Relaxed crystal structures

Ca3Ta4O12F2 (R-3m), relaxed in HSE06:
{"group": "R-3m", "cell": {"a": 7.419, "c": 17.824}, "sites": [["Ca", "9d", 0.5, 0, 0.5], ["Ta", "3b", 0, 0, 0.5], ["Ta", "9e", 0.5, 0, 0], ["O", "18h", 0.1233, 0.8767, 0.691], ["O", "18h", 0.1297, 0.8703, 0.4413], ["F", "6c", 0, 0, 0.1384]]}

Ca3Al2Hf2SiO12 (I41/acd), relaxed in HSE06:
{"group": "I4_1/acd", "origin": 2, "cell": {"a": 12.486, "c": 12.356}, "sites": [["Ca", "16e", 0.3746, 0, 0.25], ["Ca", "8b", 0, 0.25, 0.125], ["Hf", "16c", 0, 0, 0], ["Al", "16e", 0.1252, 0, 0.25], ["Si", "8a", 0.5, 0.25, 0.125], ["O", "32g", 0.3033, 0.7175, 0.0954], ["O", "32g", 0.1537, 0.5325, 0.05], ["O", "32g", 0.4547, 0.3423, 0.0427]]}

Ca2Si5N8 (Cc), relaxed in HSE06:
{"group": "Cc", "cell": {"a": 14.32, "b": 5.597, "c": 9.675, "beta": 111.92}, "sites": [["Ca", "4a", 0, 0.764, 0], ["Ca", "4a", 0.608, 0.7472, 0.1939], ["Si", "4a", 0.0566, 0.8052, 0.3506], ["Si", "4a", 0.7547, 0.2098, 0.3155], ["Si", "4a", 0.7532, 0.4969, 0.0603], ["Si", "4a", 0.3613, 0.2082, 0.3652], ["Si", "4a", 0.8545, 0.0023, 0.1236], ["N", "4a", 0.9855, 0.6387, 0.4269], ["N", "4a", 0.1277, 0.0113, 0.9943], ["N", "4a", 0.7942, 0.242, 0.1669], ["N", "4a", 0.8023, 0.7476, 0.1731], ["N", "4a", 0.9799, 0.9962, 0.2152], ["N", "4a", 0.8329, 0.0137, 0.9324], ["N", "4a", 0.6302, 0.1554, 0.2708], ["N", "4a", 0.7942, 0.4833, 0.4129]]}

CaCN2 (R-3m), relaxed in HSE06:
{"group": "R-3m", "cell": {"a": 3.703, "c": 14.754}, "sites": [["Ca", "3a", 0, 0, 0], ["C", "3b", 0, 0, 0.5], ["N", "6c", 0, 0, 0.4171]]}

CaHf(CN2)3 (R3c), relaxed in HSE06:
{"group": "R3c", "cell": {"a": 6.35, "c": 28.979}, "sites": [["Ca", "6a", 0, 0, 0.1667], ["Hf", "6a", 0, 0, 0.3389], ["C", "18b", 0.3095, 0.0249, 0.2542], ["N", "18b", 0.3615, 0.0917, 0.2144], ["N", "18b", 0.2508, 0.9547, 0.2937]]}

Ca2Si5N8 (Pmn21), relaxed in HSE06:
{"group": "Pmn2_1", "cell": {"a": 5.661, "b": 6.711, "c": 9.307}, "sites": [["Ca", "2a", 0, 0.9002, 0], ["Ca", "2a", 0, 0.9052, 0.3555], ["Si", "4b", 0.2524, 0.6689, 0.6837], ["Si", "2a", 0, 0.0569, 0.6747], ["Si", "2a", 0, 0.4211, 0.4594], ["Si", "2a", 0, 0.4047, 0.9046], ["N", "2a", 0, 0.1835, 0.514], ["N", "4b", 0.2548, 0.9193, 0.6717], ["N", "4b", 0.2508, 0.4432, 0.0129], ["N", "2a", 0, 0.5946, 0.7777], ["N", "2a", 0, 0.1742, 0.8379], ["N", "2a", 0, 0.4287, 0.2711]]}

Ca2Si5N8 (P21), relaxed in HSE06:
{"group": "P2_1", "cell": {"a": 6.689, "b": 9.278, "c": 5.667, "beta": 88.8}, "sites": [["Ca", "2a", 0.8995, 0, 0.7322], ["Ca", "2a", 0.898, 0.3695, 0.7808], ["Si", "2a", 0.6588, 0.6762, -0.0044], ["Si", "2a", 0.6841, 0.6841, 0.4923], ["Si", "2a", 0.0606, 0.6735, 0.7431], ["Si", "2a", 0.4229, 0.4568, 0.7414], ["Si", "2a", 0.4031, 0.9004, 0.7568], ["N", "2a", 0.1922, 0.5171, 0.6968], ["N", "2a", 0.1754, 0.8322, 0.8097], ["N", "2a", 0.904, 0.6364, 0.9787], ["N", "2a", 0.936, 0.6956, 0.4828], ["N", "2a", 0.4736, 0.0127, -0.0076], ["N", "2a", 0.4063, 0.0032, 0.492], ["N", "2a", 0.5935, 0.7733, 0.7439], ["N", "2a", 0.4226, 0.2679, 0.7512]]}
